Relaxed surfaces of Sc3TaN4 (Cmmm)

Miller indices refer to the conventional cell with roughly a = 6.4 Å, b = 8.9 Å, c = 3.2 Å. A slab's termination, or an adsorbate's site, needn't be the most stable one. Unless it was free, the lattice is the bulk crystal's, which may come from another functional.

A (010) slab (12 N, 9 Sc and 3 Ta atoms), relaxed in r2SCAN with the first 8 atoms held:
24
Lattice="3.1377 0 0 0 6.3177 0 0 0 26.0694" pbc="T T F"
Ta 0 0 11.895
N 1.569 1.531 11.895
Sc 0 3.159 11.895
N 1.569 4.786 11.895
N 0 0 14.062
Sc 1.569 1.579 14.118
Sc 1.569 4.738 14.118
N 0 3.159 14.174
N 1.569 1.671 7.399
N 1.569 4.647 7.399
Sc 0 0 7.499
Ta 0 3.159 7.627
N 0 3.159 9.612
N 0 0 9.691
Sc 1.569 1.541 9.69
Sc 1.569 4.777 9.69
Sc 0 0 16.33
Ta 0 3.159 16.346
N 1.569 1.625 16.366
N 1.569 4.693 16.366
Sc 1.569 1.56 18.522
N 0 3.159 18.489
Sc 1.569 4.758 18.522
N 0 0 18.571

A (201) slab (20 N, 15 Sc and 5 Ta atoms), relaxed in r2SCAN:
40
Lattice="6.2916 0 0 0.0099 6.2916 0 0 0 23.8725" pbc="T T F"
Sc 4.723 1.547 7.506
N 3.175 3.17 7.454
N 6.221 3.2 7.48
Sc 1.554 4.721 7.506
N 3.21 6.216 7.48
N 6.237 6.227 7.474
Sc 1.592 1.589 7.559
Ta 4.694 4.686 7.681
Sc 0.014 0.014 9.727
Sc 3.13 0.02 9.729
N 1.585 1.582 9.728
N 4.684 1.611 9.681
Sc 0.025 3.13 9.729
Ta 3.146 3.141 9.685
N 1.618 4.682 9.681
N 4.723 4.715 9.69
N 3.126 0.041 11.936
Ta 1.586 1.583 11.936
Sc 4.732 1.583 11.936
N 0.045 3.126 11.936
N 3.13 3.125 11.917
Sc 1.591 4.729 11.936
Sc 4.737 4.729 11.936
N 0.042 0.042 11.956
Sc 3.147 0.037 14.144
N 1.587 1.584 14.145
Sc 0.042 3.147 14.144
Sc 3.158 3.153 14.146
Ta 0.026 0.026 14.187
N 4.779 1.556 14.191
N 4.751 4.743 14.183
N 1.563 4.777 14.191
Ta 4.78 4.772 16.192
Sc 1.58 1.578 16.313
Sc 4.74 1.62 16.366
N 3.237 3.232 16.398
N 6.263 3.243 16.392
Sc 1.627 4.738 16.366
N 3.253 6.258 16.392
N 6.299 6.289 16.419
